Relaxed surfaces of FeOF (Pbam)

Miller indices refer to the conventional cell with roughly a = 6.6 Å, b = 13.1 Å, c = 3.0 Å. A slab's termination, or an adsorbate's site, needn't be the most stable one. Unless it was free, the lattice is the bulk crystal's, which may come from another functional.

A (010) slab (8 F, 8 Fe and 8 O atoms), relaxed in r2SCAN+U:
24
Lattice="3.0381 0 0 0 6.5756 0 0 0 26.5706" pbc="T T F"
F 0 4.805 7.079
O 1.519 0.365 8.16
F 1.519 2.863 8.236
Fe 1.519 5.026 8.347
Fe 0 1.459 8.549
O 0 4.931 9.604
O 0 1.591 10.385
Fe 0 4.769 11.459
Fe 1.519 1.738 11.578
O 1.519 3.606 11.707
F 1.519 6.213 11.679
F 0 1.536 12.977
F 0 5.04 13.594
F 1.519 0.363 14.891
O 1.519 2.97 14.863
Fe 1.519 4.838 14.992
Fe 0 1.807 15.112
O 0 4.985 16.185
O 0 1.645 16.966
Fe 0 5.117 18.022
Fe 1.519 1.55 18.224
F 1.519 3.713 18.334
O 1.519 6.211 18.41
F 0 1.77 19.491

A (100) slab (16 F, 16 Fe and 16 O atoms), relaxed in r2SCAN+U:
48
Lattice="3.0381 0 0 0 13.1311 0 0 0 26.6778" pbc="T T F"
O 1.519 8.065 7.018
F 1.519 1.621 7.132
Fe 0 8.338 7.993
F 0 12.765 8.199
O 0 3.682 8.293
O 0 10.258 8.255
Fe 0 1.74 8.413
F 0 6.157 8.425
Fe 1.519 4.798 8.542
Fe 1.519 11.356 8.583
F 1.519 8.197 9.64
O 1.519 1.612 9.663
O 1.519 11.605 10.414
F 1.519 4.957 10.488
Fe 1.519 1.812 11.518
F 0 6.882 11.533
Fe 1.519 8.351 11.642
O 0 9.534 11.638
Fe 0 11.414 11.591
O 0 2.988 11.722
F 0 0.377 11.777
Fe 0 4.845 12.015
F 1.519 11.543 13.01
O 1.519 5.042 13.137
O 1.519 8.089 13.54
F 1.519 1.588 13.668
Fe 0 8.286 14.663
F 0 12.754 14.901
O 0 3.597 15.039
Fe 1.519 4.78 15.036
O 0 10.143 14.956
Fe 0 1.717 15.087
F 0 6.249 15.145
Fe 1.519 11.319 15.16
F 1.519 8.174 16.19
O 1.519 1.526 16.264
F 1.519 4.935 17.038
O 1.519 11.519 17.015
Fe 1.519 1.775 18.095
Fe 1.519 8.333 18.136
F 0 6.974 18.253
Fe 0 11.391 18.265
O 0 2.873 18.423
O 0 9.449 18.385
F 0 0.366 18.479
Fe 0 4.794 18.685
F 1.519 11.51 19.546
O 1.519 5.066 19.659

A (121) slab (40 F, 40 Fe and 40 O atoms), relaxed in r2SCAN+U:
120
Lattice="7.2435 0 0 2.5485 14.2426 0 0 0 25.9524" pbc="T T F"
F 1.276 5.428 7.145
O 3.339 7.365 7.116
O 5.681 9.13 7.118
F 1.994 0.415 7.212
O 4.382 1.933 7.188
F 6.276 4.002 7.228
O 7.654 11.276 7.192
F 2.84 12.623 7.243
Fe 4.978 7.65 7.85
Fe 4.498 3.558 7.927
Fe 6.069 10.706 7.889
Fe 2.002 10.94 7.906
Fe 0.242 0.211 8.03
Fe 3.909 0.396 8.028
Fe 0.884 3.786 8.037
Fe 1.772 7.314 7.971
O 7.459 2.015 8.603
O 2.629 3.493 8.639
F 6.901 6.954 8.59
O 8.798 9.131 8.584
F 3.933 10.617 8.638
F 5.694 12.736 8.585
O 8.215 14.058 8.587
F 4.558 5.457 8.686
O 3.195 0.865 9.735
F 7.321 4.403 9.703
O 2.048 6.429 9.658
O 4.483 7.993 9.688
O 6.353 10.21 9.734
F 3.31 13.654 9.737
F 5.011 2.99 9.757
F 8.855 11.529 9.777
Fe 8.043 9.627 10.288
Fe 6.905 2.456 10.442
Fe 3.002 2.628 10.351
Fe 3.775 6.376 10.396
Fe 4.641 9.711 10.417
Fe 8.524 13.461 10.419
Fe 7.586 6.336 10.501
Fe 5.226 13.44 10.556
F 4.358 11.652 11.148
O 6.147 0.905 11.214
O 1.342 2.42 11.246
F 3.298 4.467 11.233
F 5.65 5.855 11.168
O 7.475 8.051 11.2
F 2.667 9.513 11.2
O 6.89 12.91 11.186
F 3.72 1.98 12.244
F 6.1 3.328 12.17
O 8.022 5.416 12.159
O 3.247 6.908 12.193
O 5.041 9.167 12.238
F 9.26 12.595 12.204
O 4.478 14.017 12.232
F 7.588 10.426 12.267
Fe 1.783 1.525 12.911
Fe 2.484 5.327 12.949
Fe 6.732 8.643 12.871
Fe 5.631 1.439 13.004
Fe 6.333 5.24 13.041
Fe 3.346 8.635 12.955
Fe 7.318 12.373 12.997
Fe 3.932 12.365 13.081
F 4.396 4.786 13.709
O 6.187 6.991 13.72
F 8.648 8.414 13.748
F 3.076 10.583 13.685
O 5.623 11.842 13.715
O 7.337 1.35 13.793
F 2.016 3.438 13.782
O 7.418 14.101 13.759
F 4.818 2.299 14.72
O 6.774 4.346 14.706
O 1.968 5.861 14.738
F 2.466 0.911 14.784
O 3.774 8.098 14.766
F 6.306 9.356 14.805
F 7.997 11.496 14.752
O 3.19 12.957 14.752
Fe 5.438 7.569 15.397
Fe 0.53 0.43 15.452
Fe 1.211 4.31 15.51
Fe 2.141 7.548 15.533
Fe 6.023 11.297 15.536
Fe 4.341 0.39 15.557
Fe 5.114 4.138 15.601
Fe 2.622 11.381 15.665
F 0.795 2.362 16.25
F 3.105 3.776 16.195
O 4.921 5.901 16.217
F 7.354 7.355 16.215
F 1.81 9.479 16.176
O 4.312 10.799 16.219
O 6.068 0.337 16.295
O 6.181 13.015 16.265
F 3.558 1.309 17.267
O 5.487 3.273 17.313
O 7.901 4.751 17.349
F 6.731 10.391 17.314
O 2.449 6.95 17.366
F 4.97 8.273 17.368
O 9.11 11.877 17.369
F 3.763 14.054 17.362
Fe 7.232 2.98 17.915
Fe 4.206 6.37 17.924
Fe 7.873 6.555 17.922
Fe 3.618 3.208 18.025
Fe 8.663 10.068 18.047
Fe 8.892 13.695 17.981
Fe 4.595 10.302 18.063
Fe 5.686 13.359 18.103
F 1.84 2.763 18.725
F 6.122 6.351 18.741
F 7.824 8.385 18.709
F 6.84 1.337 18.807
O 3.734 4.833 18.764
O 3.01 9.732 18.76
O 4.983 11.879 18.834
O 7.325 13.644 18.836

A (221) slab (40 F, 40 Fe and 40 O atoms), relaxed in r2SCAN+U:
120
Lattice="8.9532 0 0 4.1237 13.8687 0 0 0 24.9503" pbc="T T F"
O 3.472 1.625 6.99
O 5.549 8.531 7.004
F 4.015 5.496 7.43
F 5.637 3.438 7.505
Fe 3.633 3.346 7.588
O 7.613 10.592 7.558
Fe 4.755 7.2 7.844
Fe 5.852 10.178 7.775
Fe 2.783 0.303 7.968
O 1.873 3.729 7.971
F 3.881 10.513 7.98
F 7.806 4.901 8.128
F 5.689 12.591 8.077
F 10.128 11.739 8.267
O 10.077 6.594 8.627
F 12.08 13.609 8.567
Fe 8.927 10.239 8.707
Fe 7.042 3.276 8.858
Fe 8.341 6.666 9.014
O 8.284 13.462 8.993
Fe 10.202 13.629 8.952
F 6.124 6.568 9.072
O 3.599 7.895 9.146
O 1.546 1.063 9.194
O 6.093 1.599 9.354
O 8.137 8.54 9.369
Fe 1.444 2.938 9.559
F 3.665 2.966 9.611
O 5.644 9.876 9.67
Fe 3.721 9.704 9.786
Fe 4.701 13.402 9.846
Fe 2.42 6.547 9.856
F 10.579 9.722 9.948
O 8.487 2.896 9.954
F 5.921 4.134 10.213
F 8.16 10.999 10.384
F 3.532 11.705 10.418
F 1.666 4.729 10.618
O 8.033 5.924 10.756
Fe 7.015 9.246 10.764
F 10.088 12.924 10.761
Fe 7.919 13.018 10.834
Fe 5.091 2.294 10.88
F 4.056 5.858 11.05
O 6.053 12.724 11.011
Fe 6.146 6.026 11.105
O 8.455 0.286 11.288
O 10.501 7.238 11.405
O 3.953 0.9 11.479
O 6.033 7.822 11.569
Fe 8.377 2.109 11.741
F 1.454 2.298 11.689
O 3.538 9.264 11.692
Fe 9.442 5.739 11.994
Fe 10.644 8.999 12.039
O 6.49 2.18 12.125
Fe 11.696 12.636 12.103
F 8.55 9.045 12.195
F 3.906 3.409 12.277
F 6.11 10.281 12.437
F 10.44 10.994 12.513
F 8.52 3.997 12.673
O 5.936 5.227 12.825
Fe 4.854 8.64 12.848
F 8 12.231 12.755
Fe 5.906 12.277 12.911
Fe 2.984 1.668 12.956
Fe 4.05 5.297 13.209
F 2.019 5.109 13.261
O 4.059 12.012 13.258
O 10.517 13.453 13.382
O 1.926 0.169 13.545
O 8.473 6.507 13.471
O 3.972 7.121 13.662
Fe 6.281 1.381 13.846
F 8.37 1.548 13.901
O 10.497 8.552 13.939
Fe 7.335 5.113 14.07
Fe 8.631 8.258 14.116
O 4.394 1.483 14.195
F 6.462 8.352 14.189
Fe 9.535 12.029 14.187
F 1.808 2.678 14.332
F 4.065 9.57 14.533
F 8.39 10.277 14.567
F 6.506 3.273 14.737
O 3.939 4.511 14.996
F 5.972 11.553 15.002
Fe 1.053 0.86 15.095
Fe 2.896 7.873 15.104
Fe 3.876 11.571 15.164
F 8.761 4.44 15.339
O 10.906 11.4 15.28
Fe 2.029 4.468 15.391
O 6.334 5.807 15.596
O 8.413 12.736 15.581
O 1.928 6.344 15.756
O 3.998 13.381 15.804
Fe 4.085 0.741 15.936
F 6.302 0.839 15.878
Fe 6.348 7.647 15.998
O 8.266 7.814 15.957
Fe 5.385 4.131 16.092
Fe 7.623 11.036 16.243
O 2.35 0.813 16.323
F 4.47 7.666 16.383
F 6.422 9.536 16.683
F 4.621 2.506 16.822
F 10.861 8.684 16.873
O 1.6 3.678 16.979
Fe 9.644 7.104 16.982
F 3.716 10.762 16.971
Fe 7.672 0.207 17.106
Fe 10.698 11.097 17.176
F 6.789 3.969 17.445
Fe 8.794 4.061 17.362
O 8.937 10.683 17.392
F 8.411 1.91 17.52
O 11.001 12.745 17.946
O 8.955 5.782 17.96

A (210) slab (32 F, 32 Fe and 32 O atoms, net moment 0.5 μB), relaxed in r2SCAN+U:
96
Lattice="3.0381 0 0 0 27.0729 0 0 0 30.1509" pbc="T T F"
F 1.519 17.109 7.109
Fe 0 17.05 8.408
F 0 15.066 8.497
O 1.519 10.198 8.571
O 0 12.625 9.22
Fe 1.519 13.728 9.313
O 0 25.39 9.393
Fe 0 10.676 9.46
O 1.519 17.357 9.547
F 1.519 20.745 9.485
Fe 1.519 24.519 9.938
F 0 22.97 9.993
F 1.519 4.01 10.276
F 0 8.746 10.441
Fe 0 21.078 10.758
O 0 6.298 10.894
Fe 1.519 7.438 10.865
O 1.519 14.507 10.973
F 1.519 11.023 11.083
O 0 19.186 11.196
Fe 1.519 18.066 11.334
Fe 0 4.454 11.479
F 0 2.339 11.79
O 1.519 24.694 11.827
F 0 16.666 11.858
O 1.519 21.533 11.921
Fe 0 14.623 12.188
Fe 1.519 1.1 12.52
O 0 27.016 12.534
O 1.519 4.631 12.727
F 1.519 8.094 12.719
O 0 12.812 12.678
Fe 0 25.127 12.902
Fe 1.519 11.664 12.991
F 0 10.222 13.25
F 1.519 18.299 13.413
F 1.519 15.083 13.517
F 0 23.193 13.694
Fe 1.519 21.738 13.759
O 1.519 1.801 14.221
Fe 0 8.355 14.215
O 0 20.611 14.182
F 1.519 25.418 14.336
O 0 6.484 14.387
Fe 1.519 5.292 14.469
Fe 0 18.836 14.74
O 1.519 11.897 14.89
F 0 3.982 15.082
F 0 16.741 15.069
O 1.519 8.826 15.26
Fe 0 1.888 15.411
Fe 1.519 15.432 15.682
O 0 14.239 15.764
F 1.519 22.379 15.815
Fe 0 12.368 15.936
O 1.519 18.923 15.93
O 0 0.113 15.969
Fe 1.519 26.058 16.392
F 0 24.604 16.457
F 1.519 5.641 16.634
F 1.519 2.425 16.738
F 0 10.502 16.901
Fe 1.519 9.06 17.16
Fe 0 22.669 17.248
F 1.519 12.63 17.432
O 1.519 16.092 17.424
O 0 7.912 17.473
Fe 1.519 19.624 17.631
O 0 20.781 17.617
Fe 0 6.101 17.962
O 1.519 26.263 18.23
F 0 4.058 18.293
O 1.519 23.102 18.324
F 0 18.385 18.361
Fe 0 16.27 18.672
Fe 1.519 2.658 18.817
O 0 1.538 18.955
F 1.519 9.701 19.068
O 1.519 6.216 19.178
Fe 1.519 13.285 19.286
O 0 14.425 19.256
Fe 0 26.718 19.393
F 0 11.978 19.71
F 1.519 16.714 19.875
Fe 1.519 23.277 20.213
F 0 24.827 20.158
O 1.519 3.367 20.604
Fe 0 10.047 20.691
F 1.519 27.051 20.666
Fe 1.519 6.995 20.838
O 0 22.406 20.758
O 0 8.098 20.931
O 1.519 10.525 21.58
Fe 0 3.674 21.743
F 0 5.658 21.654
F 1.519 3.615 23.042

A (130) slab (24 F, 24 Fe and 24 O atoms), relaxed in r2SCAN+U:
72
Lattice="3.0381 0 0 0 23.6976 0 0 0 29.2886" pbc="T T F"
F 1.519 20.015 6.9
F 1.519 15.399 7.649
Fe 0 20.86 7.933
O 1.519 21.983 8.37
Fe 0 16.205 8.66
F 0 0.66 8.756
O 1.519 17.197 9.323
O 0 19.635 9.353
Fe 1.519 23.406 9.622
F 0 14.74 10.027
Fe 1.519 18.87 10.244
O 0 22.753 10.712
F 1.519 1.531 10.843
O 0 9.367 11.306
Fe 1.519 14.242 11.487
F 0 18.163 11.505
F 1.519 20.461 11.587
Fe 0 2.47 11.915
O 0 13.321 12.13
O 1.519 3.586 12.254
Fe 1.519 9.403 12.317
O 1.519 15.902 12.255
Fe 0 21.77 12.276
F 0 5.947 12.675
Fe 0 16.771 13.121
O 1.519 11.092 13.185
O 1.519 22.547 13.179
O 0 1.273 13.321
Fe 1.519 5.003 13.553
F 0 8.662 13.73
Fe 0 12.135 13.689
F 1.519 18.042 13.744
F 0 20.303 13.852
Fe 1.519 0.425 14.173
F 1.519 13.404 14.445
O 0 4.278 14.591
O 0 15.815 14.698
F 1.519 6.689 14.844
Fe 1.519 19.668 15.115
F 0 23.487 15.437
F 1.519 2.051 15.545
Fe 0 7.958 15.6
F 0 11.431 15.559
Fe 1.519 15.09 15.735
O 0 18.82 15.967
O 1.519 9.001 16.104
O 1.519 21.243 16.11
Fe 0 3.322 16.168
F 0 14.146 16.614
O 1.519 4.191 17.034
Fe 1.519 10.69 16.972
O 1.519 16.507 17.035
Fe 0 22.02 17.013
O 0 6.772 17.159
Fe 0 17.623 17.374
F 1.519 23.33 17.701
F 0 1.93 17.783
Fe 1.519 5.851 17.802
O 0 10.726 17.982
F 1.519 18.562 18.445
O 0 21.038 18.576
Fe 1.519 1.223 19.044
F 0 5.353 19.261
Fe 1.519 20.385 19.667
O 0 0.458 19.935
O 1.519 2.896 19.966
F 0 19.433 20.532
Fe 0 3.888 20.629
O 1.519 21.808 20.919
Fe 0 22.93 21.356
F 1.519 4.694 21.639
F 1.519 0.078 22.389

A (130) slab (40 F, 40 Fe and 40 O atoms), relaxed in r2SCAN+U:
120
Lattice="3.0381 0 0 0 23.6976 0 0 0 36.5758" pbc="T T F"
F 1.519 19.681 6.978
F 1.519 15.188 7.872
Fe 0 20.586 7.965
O 1.519 21.714 8.359
F 0 0.38 8.645
Fe 0 16.016 8.861
O 0 19.428 9.447
O 1.519 17.004 9.526
Fe 1.519 23.183 9.57
F 0 14.573 10.277
Fe 1.519 18.723 10.372
F 1.519 1.356 10.658
O 0 22.566 10.683
O 0 9.971 11.278
Fe 0 2.363 11.683
Fe 1.519 14.16 11.736
F 0 18.051 11.674
F 1.519 20.326 11.664
O 1.519 3.48 11.967
F 0 5.842 12.325
Fe 1.519 9.688 12.265
Fe 0 21.678 12.308
O 0 13.319 12.482
O 1.519 15.841 12.459
O 0 1.216 13.132
Fe 1.519 4.928 13.249
O 1.519 22.491 13.163
Fe 0 16.734 13.29
F 0 8.658 13.403
O 1.519 11.136 13.516
F 1.519 17.97 13.931
F 0 20.233 13.94
Fe 1.519 0.454 14.043
Fe 0 12.154 14.035
O 0 4.249 14.301
F 1.519 6.677 14.441
F 1.519 13.381 14.873
O 0 15.768 14.89
F 1.519 2.074 15.338
Fe 0 7.83 15.28
Fe 1.519 19.661 15.252
F 0 23.529 15.329
O 1.519 8.934 15.759
F 0 11.347 15.914
Fe 0 3.41 15.966
Fe 1.519 15.204 15.95
O 0 18.866 16.148
O 1.519 21.315 16.106
O 1.519 4.261 16.785
O 0 6.707 16.793
Fe 0 22.182 16.916
Fe 1.519 10.329 16.99
F 0 14.237 17.006
O 1.519 16.63 17.17
F 0 2.029 17.595
Fe 0 17.724 17.64
F 1.519 23.442 17.582
Fe 1.519 5.914 17.669
O 0 9.813 18.039
F 1.519 12.211 18.013
O 0 21.227 18.537
F 1.519 18.83 18.562
Fe 1.519 1.429 18.907
Fe 0 13.316 18.936
F 0 5.314 18.981
F 1.519 7.599 18.994
O 1.519 14.41 19.405
F 0 16.803 19.57
Fe 1.519 20.712 19.586
Fe 0 8.858 19.66
O 0 0.636 19.783
O 1.519 3.082 19.791
O 0 12.175 20.427
O 1.519 9.726 20.47
Fe 0 3.933 20.61
Fe 1.519 15.837 20.625
F 0 19.693 20.661
O 1.519 22.106 20.817
F 1.519 5.269 21.238
F 0 7.512 21.247
Fe 1.519 11.379 21.324
Fe 0 23.211 21.296
O 0 15.273 21.686
F 1.519 17.66 21.703
F 1.519 0.666 22.135
O 0 3.094 22.274
Fe 1.519 6.889 22.533
Fe 0 18.887 22.541
F 0 10.808 22.636
F 1.519 13.07 22.644
O 1.519 19.905 23.059
F 0 22.382 23.173
Fe 1.519 2.416 23.327
Fe 0 14.307 23.286
O 0 6.127 23.444
O 1.519 8.55 23.413
O 1.519 15.2 24.117
O 0 17.721 24.094
F 0 1.501 24.25
Fe 0 9.363 24.268
Fe 1.519 21.352 24.311
O 1.519 3.863 24.608
Fe 1.519 16.88 24.84
Fe 0 4.98 24.893
F 1.519 10.715 24.912
F 0 12.99 24.902
O 0 21.069 25.298
F 1.519 5.987 25.918
O 0 8.474 25.893
Fe 1.519 12.317 26.203
F 0 16.468 26.299
Fe 1.519 7.858 27.006
O 1.519 14.036 27.05
O 0 11.613 27.128
Fe 0 15.024 27.715
F 0 6.963 27.931
O 1.519 9.326 28.217
Fe 0 10.455 28.611
F 1.519 15.852 28.704
F 1.519 11.36 29.598

A (131) slab (40 F, 40 Fe and 40 O atoms), relaxed in r2SCAN+U:
120
Lattice="7.2435 0 0 -3.4208 15.5204 0 0 0 26.7217" pbc="T T F"
O 1.835 5.379 6.99
O 4.38 6.919 7.351
Fe 3.493 5.405 7.77
O -0.937 9.142 7.79
F 1.517 10.518 8.025
Fe 0.422 5.288 8.054
F 3.384 3.455 8.308
F 5.81 4.608 8.297
Fe 4.74 8.375 8.341
F 3.265 12.477 8.385
Fe 0.666 8.796 8.477
O -1.567 13.925 8.564
O 0.282 6.926 8.915
F 3.76 0.438 8.976
F 2.66 8.326 9.047
F 6.039 1.845 9.08
Fe 1.511 12.146 9.154
Fe -2.061 12.287 9.177
O 0.795 3.932 9.365
F 4.416 10.365 9.435
Fe -1.447 15.408 9.544
Fe 5.606 0.105 9.733
O 3.103 5.579 9.673
O -0.3 11.654 9.658
O 1.496 13.813 10.025
Fe 6.319 3.616 10.117
Fe 2.538 3.785 10.061
O 5.039 7.684 10.116
O -3.307 15.244 10.264
F 0.327 9.022 10.426
F 1.995 1.717 10.526
Fe -0.533 7.032 10.641
Fe 3.321 7.106 10.705
F 2.038 11.079 10.702
F 4.371 3.112 10.805
O -2.754 12.496 10.946
O -1.067 5.247 11.12
F -0.939 14.616 11.296
Fe 0.009 10.792 11.38
F 4.813 0.47 11.479
F 1.36 6.763 11.492
Fe 3.96 10.702 11.451
O -0.506 2.507 11.676
F 3.067 8.869 11.766
Fe -2.949 14.133 11.829
O 1.986 3.984 11.945
Fe 0.941 13.959 11.905
O -1.625 10.106 12.03
Fe 1.216 2.316 12.409
O 3.762 6.218 12.38
O 0.179 12.318 12.447
Fe 5.061 2.268 12.573
F -0.961 7.454 12.635
O 2.628 13.782 12.67
Fe 5.457 5.582 12.885
F 0.738 0.313 12.964
Fe 2.074 5.558 12.984
F 0.739 9.635 13.004
F 3.111 1.66 13.108
O 3.203 11.013 13.202
O 4.913 3.855 13.52
F -2.239 13.208 13.614
F 0.133 5.233 13.718
Fe -1.202 9.31 13.738
Fe 2.659 9.286 13.837
F 0.135 14.555 13.758
O 5.487 1.086 14.051
F 1.833 7.414 14.087
Fe 3.055 12.6 14.149
O 0.694 2.55 14.275
O 4.354 8.65 14.341
Fe -0.344 12.552 14.312
O 2.497 4.762 14.691
Fe -0.069 0.909 14.817
O -1.113 10.884 14.777
Fe 3.821 0.735 14.892
F 5.049 5.999 14.956
O 1.378 12.361 15.045
F -0.488 8.105 15.23
F 3.303 14.398 15.243
Fe 0.863 4.076 15.342
Fe 4.156 4.166 15.271
F 1.811 0.252 15.426
O 1.94 9.621 15.602
O 3.626 2.372 15.776
F 3.745 11.756 15.917
F 6.078 3.789 16.019
Fe 4.795 7.762 16.017
Fe 1.405 7.836 16.081
F -1.122 13.151 16.196
F 0.545 5.846 16.296
O 0.758 15.144 16.458
O 3.076 7.184 16.605
Fe 1.797 11.252 16.605
O 6.62 1.055 16.697
Fe -1.666 11.083 16.661
O 5.013 9.289 17.049
Fe 2.51 14.763 16.988
O 1.172 3.214 17.064
Fe -1.101 14.98 17.178
F 3.7 4.503 17.287
O 0.077 10.936 17.356
Fe 2.933 2.581 17.544
Fe 6.604 2.722 17.568
F 2.077 13.023 17.642
F 5.456 6.542 17.675
F -2.888 14.43 17.745
O 0.59 7.942 17.807
O 2.439 0.943 18.158
Fe 0.206 6.072 18.245
F 4.851 2.391 18.337
Fe 3.376 6.493 18.381
F 2.306 10.26 18.424
F -2.512 11.413 18.413
F -0.644 4.35 18.697
Fe 0.45 9.58 18.668
O 1.809 5.726 18.931
Fe 4.623 9.463 18.952
O 3.736 7.949 19.37
O -0.963 9.489 19.732

A (230) slab (32 F, 32 Fe and 32 O atoms), relaxed in r2SCAN+U:
96
Lattice="3.0381 0 0 0 32.8459 0 0 0 28.6174" pbc="T T F"
F 1.519 26.183 7.008
F 1.519 30.864 7.79
Fe 0 26.658 8.2
O 0 20.254 8.484
Fe 0 31.332 9.04
F 0 24.82 9.084
O 1.519 27.388 9.159
Fe 1.519 19.644 9.309
F 1.519 11.886 9.496
O 1.519 32.25 9.817
F 0 18.23 9.961
O 0 29.705 9.983
Fe 1.519 23.948 10.307
F 1.519 15.997 10.38
Fe 1.519 28.679 10.544
Fe 0 12.282 10.734
O 0 22.907 10.745
O 0 5.261 10.93
F 0 1.492 11.001
O 1.519 20.508 11.009
Fe 0 16.809 11.416
Fe 1.519 0.3 11.493
F 0 10.494 11.548
F 0 27.622 11.549
O 1.519 25.284 11.56
O 1.519 12.975 11.683
Fe 0 21.306 11.836
Fe 1.519 4.884 11.869
O 0 32.122 12.248
O 1.519 17.683 12.316
F 1.519 29.706 12.388
O 0 15.258 12.571
Fe 0 25.835 12.64
Fe 1.519 9.547 12.815
F 0 3.653 12.881
F 1.519 22.161 13.026
O 0 8.481 13.099
Fe 1.519 14.263 13.114
F 1.519 1.435 13.304
F 0 19.872 13.33
O 1.519 6.058 13.363
Fe 0 30.713 13.418
F 1.519 26.819 13.656
O 0 24.414 13.838
Fe 1.519 18.548 13.945
O 1.519 10.857 14.085
F 0 13.182 14.098
Fe 0 6.853 14.201
Fe 0 2.394 14.416
F 0 28.911 14.519
O 1.519 31.236 14.532
Fe 1.519 23.545 14.673
O 0 17.679 14.779
F 1.519 15.274 14.961
Fe 0 11.38 15.2
O 1.519 3.189 15.255
F 1.519 7.813 15.313
F 0 22.221 15.287
O 0 0.766 15.519
Fe 1.519 27.83 15.504
F 1.519 19.932 15.592
F 0 5.595 15.736
Fe 1.519 32.546 15.803
Fe 0 16.258 15.978
O 0 26.835 16.047
F 1.519 12.387 16.229
O 1.519 24.41 16.302
O 0 9.971 16.369
Fe 1.519 4.363 16.748
Fe 0 20.787 16.781
O 1.519 29.118 16.934
Fe 1.519 8.947 17.125
F 0 14.471 17.068
O 1.519 16.809 17.057
F 0 31.599 17.07
Fe 0 25.284 17.201
F 0 7.756 17.616
O 1.519 21.585 17.609
O 0 3.986 17.687
O 0 19.186 17.873
Fe 0 29.811 17.884
Fe 1.519 13.414 18.074
F 1.519 26.096 18.237
Fe 1.519 18.145 18.31
O 0 12.388 18.635
F 0 23.863 18.656
O 1.519 9.843 18.8
F 1.519 30.207 19.121
Fe 1.519 22.449 19.308
O 1.519 14.705 19.458
F 0 17.273 19.533
Fe 0 10.761 19.578
O 0 21.839 20.133
Fe 0 15.435 20.417
F 1.519 11.229 20.828
F 1.519 15.91 21.61

A (230) slab (32 F, 32 Fe and 32 O atoms), relaxed in r2SCAN+U:
96
Lattice="3.0381 0 0 0 32.8459 0 0 0 28.6174" pbc="T T F"
F 1.519 26.24 7.047
F 1.519 30.916 7.862
Fe 0 26.706 8.243
O 0 20.3 8.478
F 0 24.863 9.115
Fe 0 31.371 9.115
O 1.519 27.429 9.207
Fe 1.519 19.682 9.299
F 1.519 11.922 9.419
F 0 18.265 9.94
O 1.519 32.285 9.901
O 0 29.74 10.047
F 1.519 16.029 10.341
Fe 1.519 23.982 10.333
Fe 1.519 28.708 10.602
Fe 0 12.32 10.654
O 0 22.937 10.761
O 0 5.055 10.906
O 1.519 20.535 11.003
F 0 1.517 11.111
Fe 0 16.831 11.385
F 0 10.512 11.465
Fe 1.519 0.311 11.586
O 1.519 12.996 11.62
O 1.519 25.309 11.595
F 0 27.645 11.598
Fe 0 21.326 11.838
Fe 1.519 4.761 11.875
O 1.519 17.7 12.289
O 0 32.133 12.333
O 0 15.274 12.528
F 1.519 29.722 12.455
Fe 1.519 9.571 12.711
Fe 0 25.85 12.681
F 0 3.641 12.992
O 0 8.494 12.992
F 1.519 22.17 13.034
Fe 1.519 14.268 13.054
O 1.519 6.061 13.253
F 0 19.881 13.321
F 1.519 1.435 13.413
Fe 0 30.716 13.497
F 1.519 26.826 13.7
Fe 1.519 18.551 13.925
O 0 24.417 13.865
O 1.519 10.856 14.006
F 0 13.182 14.041
Fe 0 6.87 14.083
Fe 0 2.377 14.534
F 0 28.911 14.576
O 1.519 31.237 14.612
Fe 1.519 23.542 14.692
O 0 17.676 14.753
F 1.519 15.267 14.917
Fe 0 11.377 15.121
F 1.519 7.812 15.204
F 0 22.212 15.296
O 1.519 3.186 15.365
O 0 0.753 15.626
F 0 5.606 15.625
F 1.519 19.923 15.583
Fe 1.519 27.825 15.563
Fe 0 16.243 15.937
Fe 1.519 32.522 15.906
O 0 26.819 16.089
F 1.519 12.371 16.163
O 0 9.96 16.284
O 1.519 24.393 16.328
Fe 1.519 4.486 16.743
Fe 0 20.767 16.78
Fe 1.519 8.936 17.032
F 0 14.448 17.019
O 1.519 16.784 17.023
O 1.519 29.097 16.998
Fe 0 25.262 17.233
F 0 31.581 17.153
F 0 7.73 17.506
O 1.519 21.558 17.614
O 0 4.192 17.712
O 0 19.156 17.857
Fe 1.519 13.385 18.015
Fe 0 29.773 17.963
Fe 1.519 18.111 18.285
F 1.519 26.064 18.276
O 0 12.353 18.57
O 1.519 9.808 18.716
F 0 23.828 18.678
F 1.519 30.171 19.199
Fe 1.519 22.411 19.319
O 1.519 14.664 19.411
Fe 0 10.722 19.502
F 0 17.23 19.503
O 0 21.793 20.139
Fe 0 15.387 20.374
F 1.519 11.177 20.755
F 1.519 15.853 21.571

A (110) slab (16 F, 16 Fe and 16 O atoms), relaxed in r2SCAN+U:
48
Lattice="3.0381 0 0 0 14.6855 0 0 0 26.6744" pbc="T T F"
F 1.519 6.342 7.035
O 0 0.244 7.47
Fe 1.519 14.184 8.178
Fe 0 6.587 8.304
F 1.519 10.414 8.576
F 0 12.683 8.576
F 0 4.647 8.85
O 1.519 7.125 9.362
Fe 0 11.013 9.743
Fe 1.519 3.571 9.928
O 1.519 0.064 9.999
O 0 2.472 10.163
O 0 9.273 10.588
O 1.519 11.715 10.786
Fe 1.519 8.198 10.944
Fe 0 0.7 10.956
O 1.519 4.676 11.383
F 0 6.969 11.775
F 0 13.708 12.164
F 1.519 1.337 12.274
Fe 0 5.042 12.547
Fe 1.519 12.293 12.537
F 1.519 8.898 12.951
O 0 11.298 13.21
O 0 3.424 13.465
F 1.519 5.824 13.723
Fe 1.519 2.428 14.138
Fe 0 9.679 14.128
F 1.519 13.384 14.4
F 0 1.013 14.511
F 0 7.753 14.899
O 1.519 10.045 15.291
Fe 1.519 6.523 15.73
Fe 0 14.021 15.719
O 1.519 3.007 15.889
O 0 5.448 16.087
O 0 12.249 16.511
Fe 1.519 11.15 16.746
O 1.519 14.658 16.676
Fe 0 3.708 16.931
O 1.519 7.597 17.312
F 0 10.075 17.825
F 0 2.039 18.098
F 1.519 4.308 18.098
Fe 0 8.134 18.371
Fe 1.519 0.537 18.497
O 0 14.478 19.204
F 1.519 8.38 19.64
